Relaxed point defects in ZnGaON (Pmn21)

Each is one defect in a periodic cell, named by the atoms that it adds and removes. Nearby atoms may have rearranged, and its site needn't be the most stable one. Unless it was free, the lattice is the bulk crystal's, which may come from another functional.

Li in place of one Zn atom (Ga16LiN16O16Zn15, charge +1), loosely relaxed in r2SCAN:
64
Lattice="-6.4009 5.5262 5.4643 -6.4009 5.5262 -5.4643 -6.4009 -5.5262 5.4643" pbc="T T T"
Zn -6.42 2.358 -1.759
Zn -3.152 2.408 -1.777
N -9.548 5.893 -1.768
Zn -9.532 2.389 -1.703
Zn -9.668 7.892 -1.725
O -4.799 3.185 -1.052
O -11.163 3.276 -1.121
O -7.931 3.383 -1.123
O -11.282 8.786 -1.09
Ga -11.146 5.214 -0.975
Ga -7.93 5.345 -0.933
N -11.17 -0.299 0.958
N -7.96 -0.32 0.951
N -4.774 -0.349 0.951
N -1.534 -0.314 1.001
Zn -11.18 3.216 0.988
Zn -8.028 3.253 1.015
N -11.17 5.217 0.963
N -7.972 5.255 0.981
Zn -11.207 8.759 1.004
Zn -4.835 3.202 1.07
O -12.823 2.344 1.51
O -3.228 2.267 1.627
O -12.798 7.818 1.645
O -9.601 7.845 1.644
Ga -9.557 0.32 1.74
Ga -12.729 0.478 1.718
O -9.606 2.292 1.69
O -6.444 2.294 1.657
Ga -12.779 5.878 1.726
Ga -9.588 5.912 1.746
Ga -3.138 0.349 1.77
Ga -6.409 0.361 1.774
Li -13.09 2.75 3.365
N -9.52 0.195 3.666
N -6.346 0.355 3.703
N -12.591 0.497 3.735
N -12.793 5.839 3.686
N -15.994 5.925 3.704
N -9.585 5.883 3.703
Zn -6.376 -3.236 3.829
Zn -9.76 2.161 3.772
Zn -6.509 2.358 3.766
O -11.873 1.795 4.251
O -7.965 -2.292 4.394
O -8.2 3.212 4.389
O -14.514 3.296 4.367
Ga -11.076 -0.411 4.54
Ga -7.924 -0.36 4.484
Ga -17.59 5.203 4.482
Ga -14.423 5.19 4.487
Ga -8.004 5.168 4.508
Ga -11.187 5.538 4.561
Zn -8.064 -2.305 6.445
N -7.986 -0.301 6.429
Zn -14.377 3.182 6.393
N -11.175 -0.345 6.465
Zn -7.997 3.217 6.491
Zn -11.25 3.234 6.678
O -9.617 2.318 7.089
Ga -12.767 0.368 7.24
Ga -9.583 0.37 7.227
O -12.82 2.308 7.195
N -12.808 0.299 9.176

Li in place of one Zn atom (Ga16LiN16O16Zn15, atomic moments summing to 0.6 μB), loosely relaxed in r2SCAN:
64
Lattice="-6.4009 5.5262 5.4643 -6.4009 5.5262 -5.4643 -6.4009 -5.5262 5.4643" pbc="T T T"
N -9.557 5.873 -1.774
Zn -6.378 2.305 -1.695
Zn -9.559 2.391 -1.726
Zn -3.176 2.353 -1.727
Zn -9.643 7.875 -1.714
O -11.171 3.272 -1.084
O -7.941 3.319 -1.098
O -11.257 8.79 -1.077
O -4.783 3.213 -1.046
Ga -11.16 5.21 -0.982
Ga -7.953 5.274 -0.949
N -11.166 -0.278 0.968
N -7.977 -0.293 0.966
N -4.777 -0.344 0.957
N -1.54 -0.307 0.985
Zn -11.19 3.238 1.008
Zn -8.019 3.249 1.04
N -11.17 5.241 0.957
N -7.97 5.252 0.971
Zn -11.2 8.775 1.027
Zn -4.815 3.203 1.059
O -12.824 2.348 1.547
O -3.21 2.275 1.639
Ga -12.749 0.469 1.727
O -9.613 2.332 1.704
O -6.424 2.3 1.653
Ga -12.777 5.89 1.741
Ga -9.579 5.917 1.749
O -12.792 7.831 1.679
O -9.594 7.853 1.656
Ga -3.157 0.341 1.751
Ga -9.563 0.379 1.771
Ga -6.389 0.357 1.754
Li -13.051 2.827 3.39
N -9.541 0.32 3.7
N -12.664 0.375 3.713
N -6.353 0.351 3.693
N -12.77 5.805 3.693
N -15.988 5.924 3.701
N -9.567 5.877 3.696
Zn -6.38 -3.193 3.785
Zn -9.87 2.326 3.825
Zn -6.478 2.351 3.759
O -12.009 1.688 4.288
O -7.985 -2.261 4.374
O -8.116 3.227 4.388
O -14.513 3.308 4.381
Ga -11.085 -0.375 4.535
Ga -7.95 -0.317 4.477
Ga -17.581 5.211 4.487
Ga -14.417 5.203 4.495
Ga -11.147 5.19 4.487
Ga -7.981 5.171 4.492
Zn -8.05 -2.299 6.433
N -7.981 -0.293 6.425
Zn -14.379 3.203 6.408
Zn -11.232 3.18 6.432
N -11.171 -0.34 6.465
Zn -7.99 3.217 6.479
O -9.613 2.32 7.092
Ga -12.764 0.389 7.223
Ga -9.578 0.375 7.226
O -12.797 2.33 7.174
N -12.789 0.33 9.167

Li in place of one Zn atom (Ga32LiN32O32Zn31, charge -1), relaxed in r2SCAN:
128
Lattice="-6.4009 0 -10.9285 -6.4009 0 10.9285 -6.4009 11.0524 0" pbc="T T T"
Zn -7.99 3.206 -9.889
Zn -11.207 8.759 -9.888
Ga -9.602 5.878 -9.184
Ga -6.401 0.392 -9.142
N -6.4 0.289 -7.246
Zn -9.556 2.314 -7.164
Li -6.4 2.383 -7.243
N -9.602 5.838 -7.247
Zn -9.598 7.831 -7.163
Zn -12.802 7.852 -7.163
O -7.989 3.227 -6.547
Ga -7.997 5.133 -6.469
Ga -11.199 5.166 -6.456
O -11.191 8.742 -6.524
Ga -14.378 10.713 -6.465
Ga -11.225 10.713 -6.464
Zn -7.983 3.184 -4.511
Zn -4.82 3.184 -4.511
N -11.2 5.207 -4.512
N -7.998 5.208 -4.515
N -14.404 10.733 -4.511
N -11.199 10.733 -4.51
Zn -11.194 3.204 -4.448
Zn -14.403 8.74 -4.443
Zn -11.201 8.74 -4.443
Zn -8.002 8.737 -4.439
O -9.594 2.294 -3.809
O -6.401 2.291 -3.786
O -12.802 7.819 -3.803
O -9.601 7.82 -3.801
Ga -9.599 0.35 -3.72
Ga -6.401 0.352 -3.727
Ga -3.203 0.35 -3.72
Ga -12.802 5.873 -3.722
Ga -9.593 5.87 -3.725
Ga -6.401 5.869 -3.726
N -9.601 0.316 -1.777
N -6.401 0.312 -1.777
N -3.201 0.317 -1.777
N -12.802 5.838 -1.78
N -9.6 5.84 -1.78
N -6.401 5.842 -1.779
Zn -12.802 2.315 -1.694
Zn -9.594 2.318 -1.716
Zn -6.401 2.316 -1.714
Zn -3.208 2.318 -1.716
Zn -16.007 7.838 -1.706
Zn -12.802 7.837 -1.707
Zn -9.597 7.838 -1.706
Zn -6.401 7.84 -1.705
O -11.194 3.234 -1.086
O -7.998 3.231 -1.065
O -4.804 3.231 -1.066
O -14.404 8.752 -1.071
O -11.201 8.752 -1.072
O -8.001 8.757 -1.068
Ga -14.404 5.171 -0.987
Ga -11.199 5.171 -0.987
Ga -8 5.174 -0.987
Ga -4.802 5.174 -0.987
Ga -17.603 10.708 -0.977
Ga -14.402 10.701 -0.986
Ga -11.202 10.701 -0.986
Ga -8 10.708 -0.977
Zn -11.213 3.206 1.04
Zn -8.003 3.215 1.032
Zn -4.799 3.215 1.032
N -14.404 5.212 0.951
N -11.199 5.212 0.951
N -7.998 5.214 0.954
N -4.803 5.214 0.953
Zn -14.405 8.741 1.03
Zn -11.199 8.74 1.03
Zn -7.997 8.76 1.04
N -17.606 10.748 0.956
N -14.402 10.737 0.954
N -11.202 10.737 0.954
N -7.997 10.748 0.956
O -12.802 2.291 1.596
Ga -9.605 0.355 1.749
Ga -6.401 0.352 1.746
Ga -3.197 0.354 1.749
O -9.596 2.296 1.653
O -6.401 2.297 1.66
O -3.206 2.296 1.653
Ga -12.802 5.873 1.747
Ga -9.601 5.878 1.745
Ga -6.401 5.885 1.748
O -16.006 7.826 1.66
O -12.802 7.825 1.657
O -9.598 7.826 1.66
O -6.401 7.826 1.663
N -9.6 0.31 3.687
N -6.401 0.313 3.686
N -3.201 0.31 3.687
N -12.802 5.844 3.681
N -9.601 5.838 3.682
N -6.401 5.842 3.686
Zn -9.648 2.314 3.765
Zn -6.402 2.312 3.76
Zn -12.802 7.828 3.765
Zn -9.605 7.831 3.766
O -11.215 3.227 4.382
O -8.007 3.221 4.385
O -4.796 3.221 4.385
O -8.013 8.742 4.404
O -14.4 8.755 4.394
O -11.205 8.755 4.394
Ga -11.205 5.133 4.459
Ga -8.003 5.167 4.473
Ga -14.405 10.702 4.476
Ga -11.198 10.702 4.476
N -11.204 5.208 6.413
N -8.002 5.206 6.416
N -14.401 10.737 6.419
N -11.203 10.737 6.419
Zn -8.01 3.204 6.481
Zn -11.201 8.737 6.489
O -9.61 2.294 7.12
O -6.401 2.298 7.123
O -12.802 7.824 7.128
O -9.602 7.82 7.127
Ga -6.401 0.352 7.213
Ga -9.609 5.87 7.204
N -9.602 5.84 9.148
N -6.4 0.316 9.15
O -8.009 3.234 9.842
O -11.203 8.757 9.86
